Relaxed structures from a DFT study of OH adsorbed on fluorinated wurtzite ZnO(10-10), with 11.9 F per nm²

They can include metastable forms and reference structures, such as a clean host or a free molecule. Learned potentials proposed many of the starting structures, and made any amorphous part.

A slab (F32HO49Zn64, net moment 1 μB), relaxed in r2SCAN+rVV10 with the first 72 atoms held:
146
Lattice="12.9027 0 0 0 10.3924 0 0 0 30" pbc="T T F"
F 0.228 5.084 5
F 6.679 5.086 5.002
F 0.231 10.291 5
F 6.679 10.28 5.001
F 3.348 4.795 5.56
F 9.8 4.792 5.567
F 3.35 9.99 5.565
F 9.803 9.985 5.575
Zn 5.143 0.086 6.165
Zn 11.598 0.092 6.163
Zn 5.142 5.278 6.165
Zn 11.596 5.282 6.166
Zn 1.609 5.006 6.352
Zn 8.059 5.004 6.354
Zn 1.609 10.204 6.354
Zn 8.057 10.197 6.355
O 4.894 1.881 6.752
O 11.345 1.885 6.753
O 4.891 7.072 6.755
O 11.343 7.074 6.755
F 1.657 1.815 6.924
F 8.106 1.809 6.923
F 1.655 7.01 6.924
F 8.105 7.008 6.924
Zn 6.365 2.623 7.646
Zn 12.816 2.628 7.646
O 0.067 4.546 7.565
O 6.515 4.541 7.564
Zn 6.362 7.818 7.645
Zn 12.815 7.821 7.645
O 0.065 9.74 7.562
O 6.511 9.736 7.564
Zn 3.394 2.386 7.68
Zn 9.843 2.387 7.68
Zn 3.392 7.582 7.68
Zn 9.842 7.583 7.68
F 2.96 4.326 7.984
F 9.396 4.321 7.989
F 2.952 9.521 7.987
F 9.393 9.515 7.994
Zn 0.012 5.168 9.414
Zn 6.463 5.165 9.413
Zn 0.011 10.362 9.412
Zn 6.462 10.361 9.413
O 0.015 1.943 9.505
O 6.466 1.941 9.506
O 0.015 7.141 9.506
O 6.466 7.138 9.506
O 3.229 1.921 9.574
O 9.68 1.92 9.573
O 3.228 7.118 9.574
O 9.68 7.115 9.574
Zn 3.212 5.186 9.766
Zn 9.664 5.185 9.766
Zn 3.213 10.382 9.767
Zn 9.664 10.382 9.767
Zn 1.595 2.583 10.441
Zn 4.875 2.57 10.447
Zn 8.046 2.583 10.441
Zn 11.327 2.569 10.447
Zn 1.595 7.781 10.441
Zn 4.876 7.765 10.447
Zn 8.047 7.78 10.441
Zn 11.326 7.766 10.447
O 1.552 4.545 10.519
O 4.884 4.542 10.481
O 8.002 4.544 10.52
O 11.336 4.541 10.481
O 1.551 9.742 10.519
O 4.884 9.737 10.481
O 8.002 9.741 10.52
O 11.336 9.738 10.481
O 4.931 1.936 12.312
O 8.07 1.946 12.276
O 11.387 1.941 12.29
O 1.603 1.984 12.312
Zn 11.335 5.185 12.341
O 1.548 7.146 12.304
O 4.878 7.105 12.339
O 8 7.14 12.313
O 11.306 7.162 12.346
Zn 1.569 0.026 12.378
Zn 4.923 5.12 12.364
Zn 1.583 5.174 12.38
Zn 8.004 5.173 12.389
Zn 4.88 10.365 12.359
Zn 7.993 10.377 12.384
Zn 11.331 10.366 12.36
Zn 3.219 7.81 13.032
Zn 3.293 2.555 13.127
Zn 9.708 2.561 13.067
Zn 9.642 7.833 13.107
O 3.241 4.516 13.242
O 9.678 4.516 13.197
O 9.665 9.766 13.229
O 12.901 4.565 13.338
O 3.216 9.741 13.256
O 6.428 9.71 13.331
O 0.012 9.758 13.343
Zn 0.025 2.577 13.381
O 6.47 4.435 13.369
Zn 0 7.787 13.371
Zn 6.457 7.752 13.417
Zn 6.571 2.44 13.473
F 9.373 6.865 14.827
F 2.863 6.981 14.815
F 2.765 1.749 14.873
F 10.301 2.033 14.863
O 7.829 1.308 14.984
F 5.295 2.019 15.016
Zn 9.506 0.096 15.102
Zn 9.815 4.928 15.087
Zn 3.338 5.057 15.102
Zn 6.433 0.02 15.236
Zn 12.714 0.05 15.187
O 0.041 1.967 15.216
Zn 6.294 5.149 15.183
Zn 12.758 5.274 15.17
O 6.452 7.063 15.232
O 12.875 7.191 15.232
Zn 3.33 10.219 15.169
F 8.069 4.347 15.895
F 1.606 4.476 15.904
O 11.103 9.727 15.877
F 8.09 9.312 15.981
O 4.911 9.639 15.982
O 11.31 4.532 16.09
O 1.59 9.764 16.067
O 4.775 4.686 16.204
Zn 1.485 2.473 16.434
Zn 1.517 7.718 16.407
Zn 8.115 2.372 16.539
Zn 11.505 2.676 16.54
Zn 8.018 7.432 16.499
Zn 5.102 7.816 16.592
Zn 11.447 7.962 16.555
Zn 4.815 2.891 16.781
H 1.617 10.056 16.991
F 3.266 7.501 17.225
F 9.788 7.254 17.267
F 3.137 2.205 17.389
F 9.788 2.227 17.403
F 6.494 2.408 17.561
F 0.089 7.91 17.741
F 0.089 2.414 17.785
F 6.576 7.483 17.808

A slab (F32HO49Zn64, net moment 1 μB), relaxed in r2SCAN+rVV10 with the first 72 atoms held:
146
Lattice="12.9027 0 0 0 10.3924 0 0 0 30" pbc="T T F"
F 0.228 5.084 5
F 6.679 5.086 5.002
F 0.231 10.291 5
F 6.679 10.28 5.001
F 3.348 4.795 5.56
F 9.8 4.792 5.567
F 3.35 9.99 5.565
F 9.803 9.985 5.575
Zn 5.143 0.086 6.165
Zn 11.598 0.092 6.163
Zn 5.142 5.278 6.165
Zn 11.596 5.282 6.166
Zn 1.609 5.006 6.352
Zn 8.059 5.004 6.354
Zn 1.609 10.204 6.354
Zn 8.057 10.197 6.355
O 4.894 1.881 6.752
O 11.345 1.885 6.753
O 4.891 7.072 6.755
O 11.343 7.074 6.755
F 1.657 1.815 6.924
F 8.106 1.809 6.923
F 1.655 7.01 6.924
F 8.105 7.008 6.924
Zn 6.365 2.623 7.646
Zn 12.816 2.628 7.646
O 0.067 4.546 7.565
O 6.515 4.541 7.564
Zn 6.362 7.818 7.645
Zn 12.815 7.821 7.645
O 0.065 9.74 7.562
O 6.511 9.736 7.564
Zn 3.394 2.386 7.68
Zn 9.843 2.387 7.68
Zn 3.392 7.582 7.68
Zn 9.842 7.583 7.68
F 2.96 4.326 7.984
F 9.396 4.321 7.989
F 2.952 9.521 7.987
F 9.393 9.515 7.994
Zn 0.012 5.168 9.414
Zn 6.463 5.165 9.413
Zn 0.011 10.362 9.412
Zn 6.462 10.361 9.413
O 0.015 1.943 9.505
O 6.466 1.941 9.506
O 0.015 7.141 9.506
O 6.466 7.138 9.506
O 3.229 1.921 9.574
O 9.68 1.92 9.573
O 3.228 7.118 9.574
O 9.68 7.115 9.574
Zn 3.212 5.186 9.766
Zn 9.664 5.185 9.766
Zn 3.213 10.382 9.767
Zn 9.664 10.382 9.767
Zn 1.595 2.583 10.441
Zn 4.875 2.57 10.447
Zn 8.046 2.583 10.441
Zn 11.327 2.569 10.447
Zn 1.595 7.781 10.441
Zn 4.876 7.765 10.447
Zn 8.047 7.78 10.441
Zn 11.326 7.766 10.447
O 1.552 4.545 10.519
O 4.884 4.542 10.481
O 8.002 4.544 10.52
O 11.336 4.541 10.481
O 1.551 9.742 10.519
O 4.884 9.737 10.481
O 8.002 9.741 10.52
O 11.336 9.738 10.481
Zn 11.352 0.005 12.341
O 8.038 1.949 12.305
O 1.599 1.965 12.35
O 4.889 1.972 12.308
O 11.38 1.97 12.341
Zn 4.917 5.176 12.336
O 1.528 7.129 12.301
O 11.318 7.128 12.327
O 4.911 7.15 12.322
O 7.992 7.16 12.311
Zn 1.575 0.006 12.379
Zn 4.859 0.005 12.355
Zn 11.351 5.149 12.358
Zn 1.562 5.155 12.386
Zn 8.017 5.198 12.372
Zn 8.002 10.383 12.372
Zn 3.211 7.732 13.022
Zn 9.663 7.798 13.045
Zn 9.698 2.583 13.067
Zn 3.238 2.624 13.213
O 9.668 4.527 13.209
O 3.267 4.611 13.17
O 3.216 9.675 13.2
O 9.68 9.737 13.205
O 6.468 4.529 13.332
O 6.437 9.734 13.324
O 12.9 9.725 13.309
Zn 6.466 2.552 13.371
O 12.898 4.549 13.377
Zn 6.451 7.765 13.424
Zn 12.9 7.756 13.387
Zn 0.063 2.564 13.499
F 3.926 1.499 14.781
F 9.351 6.935 14.821
F 9.584 1.765 14.875
F 2.019 3.201 14.918
F 3.084 7.019 14.856
Zn 3.158 4.941 15.139
Zn 9.749 4.984 15.102
Zn 3.398 9.982 15.117
Zn 9.799 10.186 15.097
Zn 6.346 0.018 15.173
O 6.628 1.901 15.194
Zn 6.226 5.169 15.172
Zn 12.749 5.262 15.219
O 12.857 7.204 15.239
Zn 12.742 10.268 15.186
O 12.738 1.796 15.298
O 6.461 7.071 15.254
O 4.75 4.333 15.934
F 8.021 4.453 15.929
F 8.087 9.536 15.861
F 1.64 9.615 15.872
O 11.258 4.446 16.009
O 4.947 9.546 16.046
O 11.237 9.621 16.102
F 1.559 5.275 16.282
Zn 4.906 2.486 16.427
Zn 1.375 2.26 16.528
Zn 7.91 2.457 16.547
Zn 1.583 7.399 16.516
Zn 8.025 7.546 16.456
Zn 11.389 2.625 16.575
Zn 5.089 7.748 16.667
Zn 11.53 7.833 16.671
F 3.128 1.953 17.185
F 9.617 2.273 17.343
F 9.756 7.284 17.264
O 3.337 7.348 17.368
F 6.366 2.401 17.727
F 0.013 2.58 17.818
F 6.66 7.578 17.819
F 0.156 7.651 17.832
H 3.299 7.29 18.327

A slab (F32HO49Zn64, net moment 1 μB), relaxed in r2SCAN+rVV10 with the first 72 atoms held:
146
Lattice="12.9027 0 0 0 10.3924 0 0 0 30" pbc="T T F"
F 0.228 5.084 5
F 6.679 5.086 5.002
F 0.231 10.291 5
F 6.679 10.28 5.001
F 3.348 4.795 5.56
F 9.8 4.792 5.567
F 3.35 9.99 5.565
F 9.803 9.985 5.575
Zn 5.143 0.086 6.165
Zn 11.598 0.092 6.163
Zn 5.142 5.278 6.165
Zn 11.596 5.282 6.166
Zn 1.609 5.006 6.352
Zn 8.059 5.004 6.354
Zn 1.609 10.204 6.354
Zn 8.057 10.197 6.355
O 4.894 1.881 6.752
O 11.345 1.885 6.753
O 4.891 7.072 6.755
O 11.343 7.074 6.755
F 1.657 1.815 6.924
F 8.106 1.809 6.923
F 1.655 7.01 6.924
F 8.105 7.008 6.924
Zn 6.365 2.623 7.646
Zn 12.816 2.628 7.646
O 0.067 4.546 7.565
O 6.515 4.541 7.564
Zn 6.362 7.818 7.645
Zn 12.815 7.821 7.645
O 0.065 9.74 7.562
O 6.511 9.736 7.564
Zn 3.394 2.386 7.68
Zn 9.843 2.387 7.68
Zn 3.392 7.582 7.68
Zn 9.842 7.583 7.68
F 2.96 4.326 7.984
F 9.396 4.321 7.989
F 2.952 9.521 7.987
F 9.393 9.515 7.994
Zn 0.012 5.168 9.414
Zn 6.463 5.165 9.413
Zn 0.011 10.362 9.412
Zn 6.462 10.361 9.413
O 0.015 1.943 9.505
O 6.466 1.941 9.506
O 0.015 7.141 9.506
O 6.466 7.138 9.506
O 3.229 1.921 9.574
O 9.68 1.92 9.573
O 3.228 7.118 9.574
O 9.68 7.115 9.574
Zn 3.212 5.186 9.766
Zn 9.664 5.185 9.766
Zn 3.213 10.382 9.767
Zn 9.664 10.382 9.767
Zn 1.595 2.583 10.441
Zn 4.875 2.57 10.447
Zn 8.046 2.583 10.441
Zn 11.327 2.569 10.447
Zn 1.595 7.781 10.441
Zn 4.876 7.765 10.447
Zn 8.047 7.78 10.441
Zn 11.326 7.766 10.447
O 1.552 4.545 10.519
O 4.884 4.542 10.481
O 8.002 4.544 10.52
O 11.336 4.541 10.481
O 1.551 9.742 10.519
O 4.884 9.737 10.481
O 8.002 9.741 10.52
O 11.336 9.738 10.481
O 1.53 1.922 12.293
O 11.31 1.921 12.315
O 4.911 1.952 12.321
O 7.991 1.964 12.31
Zn 11.352 5.205 12.337
O 8.039 7.142 12.302
O 4.891 7.169 12.307
O 11.386 7.169 12.346
Zn 4.908 10.368 12.344
Zn 8.013 0.002 12.372
Zn 1.581 5.205 12.379
Zn 4.861 5.2 12.356
Zn 8.001 5.183 12.372
O 1.602 7.162 12.35
Zn 1.565 10.339 12.392
Zn 11.36 10.336 12.366
Zn 3.21 2.526 13.024
Zn 9.664 2.603 13.038
Zn 9.698 7.779 13.064
O 3.218 4.472 13.196
O 9.683 4.541 13.201
Zn 3.244 7.828 13.215
O 9.666 9.722 13.2
O 3.264 9.815 13.199
O 0.001 4.519 13.292
O 6.438 4.533 13.325
O 6.466 9.725 13.331
Zn 12.895 2.546 13.36
Zn 6.45 2.563 13.428
Zn 6.47 7.75 13.369
O -0.001 9.743 13.395
Zn 0.07 7.756 13.513
F 9.36 1.746 14.816
F 3.925 6.691 14.773
F 3.064 1.843 14.861
F 9.578 6.955 14.868
F 1.997 8.373 14.903
Zn 3.416 4.771 15.11
Zn 9.794 4.989 15.094
Zn 9.763 10.187 15.09
O 12.825 2.025 15.209
Zn 12.728 5.012 15.173
Zn 6.362 5.217 15.174
O 6.647 7.099 15.19
Zn 3.136 10.125 15.186
Zn 6.223 10.362 15.178
Zn 12.811 0.064 15.257
O 6.47 1.87 15.257
O 12.742 6.936 15.309
F 8.091 4.326 15.865
F 1.651 4.413 15.88
O 4.753 9.505 15.928
F 8.034 9.652 15.919
O 11.272 9.663 15.993
O 4.956 4.375 16.061
O 11.22 4.403 16.105
O 1.586 0.163 16.363
Zn 4.94 7.662 16.422
Zn 1.594 2.232 16.507
Zn 8.043 2.329 16.452
Zn 1.417 7.32 16.466
Zn 7.947 7.66 16.537
Zn 11.437 7.856 16.567
Zn 5.141 2.599 16.694
Zn 11.521 2.607 16.653
F 3.152 7.109 17.177
H 1.533 10.108 17.218
F 9.765 2.045 17.267
F 9.667 7.478 17.327
F 3.366 2.283 17.355
F 6.407 7.594 17.719
F 0.15 8.008 17.728
F 6.688 2.355 17.83
F 0.165 2.493 17.809

A slab (F32O48Zn64), relaxed in r2SCAN+rVV10 with the first 72 atoms held:
144
Lattice="12.9027 0 0 0 10.3924 0 0 0 30" pbc="T T F"
F 0.228 5.084 5
F 6.679 5.086 5.002
F 0.231 10.291 5
F 6.679 10.28 5.001
F 3.348 4.795 5.56
F 9.8 4.792 5.567
F 3.35 9.99 5.565
F 9.803 9.985 5.575
Zn 5.143 0.086 6.165
Zn 11.598 0.092 6.163
Zn 5.142 5.278 6.165
Zn 11.596 5.282 6.166
Zn 1.609 5.006 6.352
Zn 8.059 5.004 6.354
Zn 1.609 10.204 6.354
Zn 8.057 10.197 6.355
O 4.894 1.881 6.752
O 11.345 1.885 6.753
O 4.891 7.072 6.755
O 11.343 7.074 6.755
F 1.657 1.815 6.924
F 8.106 1.809 6.923
F 1.655 7.01 6.924
F 8.105 7.008 6.924
Zn 6.365 2.623 7.646
Zn 12.816 2.628 7.646
O 0.067 4.546 7.565
O 6.515 4.541 7.564
Zn 6.362 7.818 7.645
Zn 12.815 7.821 7.645
O 0.065 9.74 7.562
O 6.511 9.736 7.564
Zn 3.394 2.386 7.68
Zn 9.843 2.387 7.68
Zn 3.392 7.582 7.68
Zn 9.842 7.583 7.68
F 2.96 4.326 7.984
F 9.396 4.321 7.989
F 2.952 9.521 7.987
F 9.393 9.515 7.994
Zn 0.012 5.168 9.414
Zn 6.463 5.165 9.413
Zn 0.011 10.362 9.412
Zn 6.462 10.361 9.413
O 0.015 1.943 9.505
O 6.466 1.941 9.506
O 0.015 7.141 9.506
O 6.466 7.138 9.506
O 3.229 1.921 9.574
O 9.68 1.92 9.573
O 3.228 7.118 9.574
O 9.68 7.115 9.574
Zn 3.212 5.186 9.766
Zn 9.664 5.185 9.766
Zn 3.213 10.382 9.767
Zn 9.664 10.382 9.767
Zn 1.595 2.583 10.441
Zn 4.875 2.57 10.447
Zn 8.046 2.583 10.441
Zn 11.327 2.569 10.447
Zn 1.595 7.781 10.441
Zn 4.876 7.765 10.447
Zn 8.047 7.78 10.441
Zn 11.326 7.766 10.447
O 1.552 4.545 10.519
O 4.884 4.542 10.481
O 8.002 4.544 10.52
O 11.336 4.541 10.481
O 1.551 9.742 10.519
O 4.884 9.737 10.481
O 8.002 9.741 10.52
O 11.336 9.738 10.481
O 4.928 1.947 12.33
O 11.385 1.946 12.303
O 1.594 1.986 12.309
O 8.068 1.955 12.279
Zn 11.324 5.211 12.334
O 4.877 7.099 12.341
O 8.004 7.133 12.31
O 1.558 7.179 12.323
Zn 4.923 10.376 12.324
Zn 11.311 10.365 12.345
Zn 1.562 0.025 12.387
Zn 4.929 5.111 12.364
Zn 1.585 5.206 12.368
Zn 7.991 5.164 12.389
O 11.317 7.189 12.364
Zn 7.973 10.386 12.374
Zn 3.237 7.835 13.046
Zn 3.271 2.551 13.124
Zn 9.704 2.58 13.066
Zn 9.635 7.855 13.107
O 3.232 4.506 13.236
O 9.676 4.535 13.197
O 3.241 9.772 13.245
O 9.641 9.788 13.214
O 0 4.591 13.315
Zn 0.03 2.617 13.364
O 6.462 4.413 13.382
Zn 0.006 7.816 13.403
Zn 6.463 7.755 13.408
O 6.424 9.714 13.351
O 0.002 9.793 13.375
Zn 6.571 2.412 13.522
F 9.346 6.91 14.834
F 2.923 6.993 14.833
F 2.575 1.627 14.854
F 10.249 2.058 14.891
Zn 3.709 0.075 15.007
O 7.724 1.369 14.992
F 5.078 1.938 15.022
Zn 9.417 0.123 15.089
Zn 12.367 0.275 15.061
Zn 3.358 5.042 15.08
Zn 9.807 4.974 15.081
Zn 12.733 5.255 15.147
O 12.898 2.066 15.246
Zn 6.321 5.189 15.173
O 6.476 7.096 15.237
O 0.034 7.189 15.269
Zn 6.465 10.344 15.306
F 8.065 4.381 15.909
F 1.616 4.539 15.923
O 10.999 9.742 15.857
O 11.276 4.647 16.136
F 8.078 9.358 16.085
O 4.908 9.625 16.088
O 4.795 4.714 16.192
Zn 8.107 2.411 16.541
Zn 1.425 2.516 16.49
Zn 8.044 7.443 16.525
Zn 1.54 7.464 16.47
Zn 11.468 8.037 16.535
Zn 11.444 2.806 16.608
Zn 5.103 7.786 16.606
Zn 4.823 2.935 16.8
F 9.827 7.302 17.276
F 3.245 7.444 17.264
F 3.112 2.298 17.353
F 9.747 2.304 17.453
F 6.477 2.411 17.564
F 0.219 8.251 17.622
F 0.046 2.594 17.832
F 6.583 7.425 17.815
